Relaxed structures: I-42d CuInS2(110) on I-42d CuGaSe2(110)

1 cell of CuInS2(110) on 1 of CuGaSe2(110), with [1-11] along [1-11]; the film is strained by +1.8% and −0.6% in the plane and −0.2% along its normal. The learned potential PET-MAD placed the film on the substrate, for up to three pairs of terminations. DFT then relaxed up to 6 Å on each side of the interface, with the rest of the substrate held and the rest of the film rigid, and the same atoms of each slab alone.

The interface (24 Cu, 12 Ga, 12 In, 24 S and 24 Se atoms), relaxed in r2SCAN+rVV10:
96
Lattice="6.7912 0 0 -2.1829 6.4309 0 0 0 60.48" pbc="T T F"
Se 3.39 2.473 7.469
Se -1.146 5.7 7.81
Ga 3.076 0.388 8.389
Cu 5.298 3.41 8.414
Cu 2.5 3.028 9.61
Ga 6.724 0.004 9.808
Se 0.098 2.423 9.823
Se 2.306 5.522 9.819
Se 3.437 2.401 11.754
Ga -1.067 3.226 11.778
Se -1.071 5.647 11.798
Cu 1.205 6.423 11.764
Se 2.343 5.639 13.742
Cu 0 0 13.757
Se 0.021 2.399 13.772
Ga 2.304 3.215 13.757
Ga 3.396 0 15.735
Cu -1.091 3.215 15.735
Se -1.07 5.615 15.72
Se 3.435 2.424 15.75
Ga 0 0 17.713
Se 0.039 2.424 17.697
Cu 2.304 3.215 17.713
Se 2.326 5.615 17.728
Cu 3.396 0 19.691
Se 3.417 2.399 19.675
Ga -1.091 3.215 19.691
Se -1.052 5.639 19.706
Cu 0 0 21.669
Se 0.021 2.399 21.684
Ga 2.304 3.215 21.669
Se 2.343 5.639 21.653
Ga 3.396 0 23.646
Cu -1.091 3.215 23.646
Se -1.07 5.615 23.631
Se 3.435 2.424 23.662
Se 0.028 2.418 25.618
Cu 2.301 3.188 25.636
Se 2.331 5.592 25.612
Ga 4.604 6.427 25.62
Cu 1.188 6.418 27.536
Se 3.406 2.382 27.609
Ga 5.691 3.203 27.612
Se -1.061 5.629 27.607
Se 2.38 5.624 29.454
Cu 0.041 0.006 29.599
Se -0.013 2.413 29.632
Ga 2.285 3.222 29.593
In 3.282 0.041 31.522
S 3.337 2.547 31.533
S -1.209 5.562 31.456
Cu 5.511 3.274 31.565
S -0.02 2.54 33.338
Cu 2.176 3.274 33.393
In 6.656 0.06 33.47
S 2.165 5.577 33.577
S 3.24 2.364 35.242
Cu 3.259 0.066 35.387
In 5.559 3.268 35.383
S -1.1 5.75 35.5
S 2.28 5.741 37.197
Cu 6.654 0.037 37.31
In 2.167 3.25 37.308
S -0.156 2.345 37.419
S -1.246 5.558 39.136
In 3.259 0.035 39.247
Cu 5.561 3.251 39.25
S 3.37 2.526 39.359
S -0.024 2.525 41.075
In 6.655 0.035 41.186
Cu 2.167 3.253 41.188
S 2.148 5.56 41.298
S 3.241 2.343 43.014
Cu 3.257 0.035 43.128
In 5.563 3.251 43.125
S -1.117 5.742 43.237
S 2.28 5.741 44.953
Cu 6.654 0.037 45.066
In 2.167 3.25 45.064
S -0.156 2.345 45.176
S -1.246 5.558 46.892
In 3.259 0.035 47.003
Cu 5.561 3.251 47.006
S 3.37 2.526 47.115
S -0.038 2.526 48.827
In 6.673 0.042 48.947
Cu 2.151 3.245 48.962
S 2.168 5.558 49.051
S 3.23 2.247 50.75
In 5.487 3.224 50.874
S -1.047 5.709 50.958
Cu 1.24 6.325 51.04
Cu 6.344 0.227 52.231
In 1.879 3.61 52.292
S -0.158 2.376 52.886
S 2.262 5.838 53.012

The strained slab of I-42d CuInS2(110) alone (12 Cu, 12 In and 24 S atoms), relaxed in r2SCAN+rVV10:
48
Lattice="6.7912 0 0 -2.1829 6.4309 0 0 0 35.84" pbc="T T F"
S 3.371 2.65 7.066
S -1.238 5.603 7.177
In 2.981 0.411 7.763
Cu 5.278 3.456 7.821
Cu 2.312 3.121 9.018
S 0.041 2.502 9.118
In 6.588 0.016 9.196
S 2.138 5.474 9.315
S 3.258 2.343 11.014
Cu 3.253 0.025 11.117
In 5.578 3.266 11.133
S -1.128 5.752 11.246
S 2.28 5.741 12.959
Cu 6.654 0.037 13.073
In 2.167 3.25 13.071
S -0.156 2.345 13.182
S -1.246 5.558 14.899
In 3.259 0.035 15.01
Cu 5.561 3.251 15.013
S 3.37 2.526 15.122
S -0.024 2.525 16.838
In 6.655 0.035 16.949
Cu 2.167 3.253 16.951
S 2.148 5.56 17.061
S 3.241 2.343 18.777
Cu 3.257 0.035 18.891
In 5.563 3.251 18.888
S -1.117 5.742 19
S 2.28 5.741 20.716
Cu 6.654 0.037 20.829
In 2.167 3.25 20.827
S -0.156 2.345 20.939
S -1.246 5.558 22.655
In 3.259 0.035 22.766
Cu 5.561 3.251 22.769
S 3.37 2.526 22.878
S -0.038 2.526 24.589
In 6.673 0.042 24.71
Cu 2.151 3.245 24.725
S 2.168 5.558 24.814
S 3.23 2.247 26.513
In 5.487 3.224 26.637
S -1.047 5.709 26.721
Cu 1.24 6.325 26.803
Cu 6.344 0.227 27.994
In 1.879 3.61 28.055
S -0.158 2.376 28.648
S 2.262 5.838 28.774
